Relaxed surfaces of Au2AlAsGe3 (Pmma)

Miller indices refer to the conventional cell with roughly a = 4.0 Å, b = 4.0 Å, c = 18.8 Å. A slab's termination, or an adsorbate's site, needn't be the most stable one. Unless it was free, the lattice is the bulk crystal's, which may come from another functional.

A (001) slab with OH added as an adsorbate (8 Al, 8 As, 16 Au, 24 Ge, 1 H and 1 O atoms), relaxed in RPBE with the first 28 atoms held:
58
Lattice="0 8.2145 0 -8.0386 -4.1073 0 0 0 31.5678" pbc="T T F"
Au -4.019 1.027 6.035
Au 0 1.027 6.035
Au -4.019 5.134 6.035
Au 0 5.134 6.035
Au -6.029 -1.027 6.224
Au -2.01 -1.027 6.224
Au -6.029 3.08 6.224
Au -2.01 3.08 6.224
Al -4.019 -1.027 7.751
Al -4.019 3.08 7.751
Al 0 3.08 7.751
Al 0 7.188 7.751
As -4.019 1.027 9.325
As 0 1.027 9.325
As -4.019 5.134 9.325
As 0 5.134 9.325
Ge -6.029 -3.08 10.871
Ge -6.029 1.027 10.871
Ge -2.01 1.027 10.871
Ge -2.01 5.134 10.871
Ge -6.029 -1.027 12.321
Ge -2.01 -1.027 12.321
Ge -6.029 3.08 12.321
Ge -2.01 3.08 12.321
Ge -4.019 -1.027 13.806
Ge -4.019 3.08 13.806
Ge 0 3.08 13.806
Ge 0 7.188 13.806
Ge -8.036 1.03 15.266
Ge -4.018 1.025 15.265
Ge -0.012 1.027 15.259
Ge -4.015 5.135 15.257
Ge -6.034 -3.079 16.725
Ge -6.025 1.031 16.755
Ge -2.013 1.028 16.762
Ge -2.01 5.137 16.75
Ge -6.037 -1.04 18.178
Ge -2.019 -1.032 18.214
Ge -6.019 3.101 18.191
Ge -2.016 3.089 18.204
As -8.036 -1.046 19.734
As -4.051 -1.035 19.746
As -8.022 3.031 19.744
As -4.025 3.127 19.754
Al -4.158 1.029 21.266
Al -0.016 0.968 21.28
Al -7.839 0.984 21.353
Al -4.034 5.183 21.385
Au -2.098 0.913 22.719
Au -1.928 4.993 22.831
Au -6.082 4.986 22.85
Au -5.984 0.82 22.965
Au -0.037 2.947 22.986
Au -4.029 3.028 22.998
Au -0.071 7.121 23.056
Au -3.895 -1.337 23.32
O -4.986 -0.075 24.85
H -4.358 0.594 25.179

A (001) slab with OH added as an adsorbate (8 Al, 8 As, 16 Au, 24 Ge, 1 H and 1 O atoms), relaxed in RPBE with the first 28 atoms held:
58
Lattice="0 8.2145 0 -8.0386 -4.1073 0 0 0 31.5678" pbc="T T F"
Au -4.019 1.027 6.035
Au 0 1.027 6.035
Au -4.019 5.134 6.035
Au 0 5.134 6.035
Au -6.029 -1.027 6.224
Au -2.01 -1.027 6.224
Au -6.029 3.08 6.224
Au -2.01 3.08 6.224
Al -4.019 -1.027 7.751
Al -4.019 3.08 7.751
Al 0 3.08 7.751
Al 0 7.188 7.751
As -4.019 1.027 9.325
As 0 1.027 9.325
As -4.019 5.134 9.325
As 0 5.134 9.325
Ge -6.029 -3.08 10.871
Ge -6.029 1.027 10.871
Ge -2.01 1.027 10.871
Ge -2.01 5.134 10.871
Ge -6.029 -1.027 12.321
Ge -2.01 -1.027 12.321
Ge -6.029 3.08 12.321
Ge -2.01 3.08 12.321
Ge -4.019 -1.027 13.806
Ge -4.019 3.08 13.806
Ge 0 3.08 13.806
Ge 0 7.188 13.806
Ge -4.016 1.027 15.266
Ge -0.011 1.027 15.256
Ge -4.009 5.134 15.256
Ge -0.003 5.134 15.266
Ge -6.029 1.028 16.748
Ge -6.029 5.133 16.716
Ge -2.007 1.027 16.763
Ge -2.012 5.135 16.763
Ge -6.029 -1.045 18.169
Ge -2.009 -1.026 18.218
Ge -6.029 3.099 18.175
Ge -2.01 3.081 18.218
As -8.01 -1.011 19.741
As -4.048 -1.011 19.741
As -8.012 3.064 19.747
As -4.046 3.064 19.747
Al -8.034 -3.076 21.298
Al -4.024 5.138 21.298
Al -7.752 1.024 21.378
Al -4.306 1.024 21.378
Au -6.029 -3.078 22.847
Au -2.094 1.025 22.755
Au -1.925 5.132 22.755
Au -3.983 -1.081 23.009
Au -0.036 3.026 23.009
Au -3.988 3.133 23.008
Au -0.032 7.241 23.008
Au -6.029 1.028 23.201
O -6.029 0.879 25.293
H -6.029 1.782 25.656

A (001) slab with OH added as an adsorbate (8 Al, 8 As, 16 Au, 24 Ge, 1 H and 1 O atoms), relaxed in RPBE with the first 28 atoms held:
58
Lattice="0 8.2145 0 -8.0386 -4.1073 0 0 0 31.5678" pbc="T T F"
Au -4.019 1.027 6.035
Au 0 1.027 6.035
Au -4.019 5.134 6.035
Au 0 5.134 6.035
Au -6.029 -1.027 6.224
Au -2.01 -1.027 6.224
Au -6.029 3.08 6.224
Au -2.01 3.08 6.224
Al -4.019 -1.027 7.751
Al -4.019 3.08 7.751
Al 0 3.08 7.751
Al 0 7.188 7.751
As -4.019 1.027 9.325
As 0 1.027 9.325
As -4.019 5.134 9.325
As 0 5.134 9.325
Ge -6.029 -3.08 10.871
Ge -6.029 1.027 10.871
Ge -2.01 1.027 10.871
Ge -2.01 5.134 10.871
Ge -6.029 -1.027 12.321
Ge -2.01 -1.027 12.321
Ge -6.029 3.08 12.321
Ge -2.01 3.08 12.321
Ge -4.019 -1.027 13.806
Ge -4.019 3.08 13.806
Ge 0 3.08 13.806
Ge 0 7.188 13.806
Ge -4.012 1.028 15.26
Ge 0 1.026 15.268
Ge -4.026 5.135 15.26
Ge 0 5.134 15.259
Ge -6.023 1.03 16.738
Ge -2.016 5.137 16.738
Ge -6.027 -3.078 16.759
Ge -2.011 1.029 16.759
Ge -6.028 -1.012 18.197
Ge -6.026 3.071 18.197
Ge -2.011 3.095 18.197
Ge -2.013 7.178 18.197
As 0 3.11 19.738
As 0 7.164 19.735
As -4.024 -1.052 19.757
As -4.015 3.056 19.757
Al -3.919 0.99 21.346
Al 0 1.019 21.265
Al -4.12 5.097 21.346
Al 0 5.141 21.379
Au -5.961 0.926 22.873
Au -1.956 0.951 22.869
Au -2.078 5.033 22.873
Au -6.083 5.058 22.869
Au 0 3.088 23.002
Au -3.994 -1.091 23.061
Au -4.045 3.017 23.061
Au 0 6.964 23.141
O 0 0.541 24.587
H 0 0.256 25.521

A (001) slab (8 Al, 8 As, 16 Au and 24 Ge atoms), relaxed in RPBE with the first 28 atoms held:
56
Lattice="0 8.2145 0 -8.0386 -4.1073 0 0 0 31.5678" pbc="T T F"
Au -4.019 1.027 6.035
Au 0 1.027 6.035
Au -4.019 5.134 6.035
Au 0 5.134 6.035
Au -6.029 -1.027 6.224
Au -2.01 -1.027 6.224
Au -6.029 3.08 6.224
Au -2.01 3.08 6.224
Al -4.019 -1.027 7.751
Al -4.019 3.08 7.751
Al 0 3.08 7.751
Al 0 7.188 7.751
As -4.019 1.027 9.325
As 0 1.027 9.325
As -4.019 5.134 9.325
As 0 5.134 9.325
Ge -6.029 -3.08 10.871
Ge -6.029 1.027 10.871
Ge -2.01 1.027 10.871
Ge -2.01 5.134 10.871
Ge -6.029 -1.027 12.321
Ge -2.01 -1.027 12.321
Ge -6.029 3.08 12.321
Ge -2.01 3.08 12.321
Ge -4.019 -1.027 13.806
Ge -4.019 3.08 13.806
Ge 0 3.08 13.806
Ge 0 7.188 13.806
Ge -4.02 1.027 15.259
Ge 0 1.027 15.26
Ge -4.02 5.135 15.26
Ge 0 5.134 15.26
Ge -6.029 -3.079 16.747
Ge -6.028 1.028 16.747
Ge -2.011 1.028 16.746
Ge -2.01 5.136 16.746
Ge -6.03 -1.026 18.197
Ge -2.011 -1.026 18.197
Ge -6.03 3.082 18.197
Ge -2.01 3.082 18.196
As -4.02 -1.03 19.741
As -4.018 3.078 19.741
As -0.001 3.077 19.74
As -0.001 7.184 19.741
Al -8.033 -3.085 21.318
Al -8.032 1.021 21.318
Al -4.013 1.023 21.32
Al -4.013 5.129 21.319
Au -2.003 1.021 22.847
Au -6.023 5.129 22.849
Au -2.003 5.131 22.848
Au -6.023 1.023 22.85
Au -8.03 -1.031 23.042
Au -4.014 -1.031 23.045
Au -8.031 3.076 23.044
Au -4.011 3.077 23.043
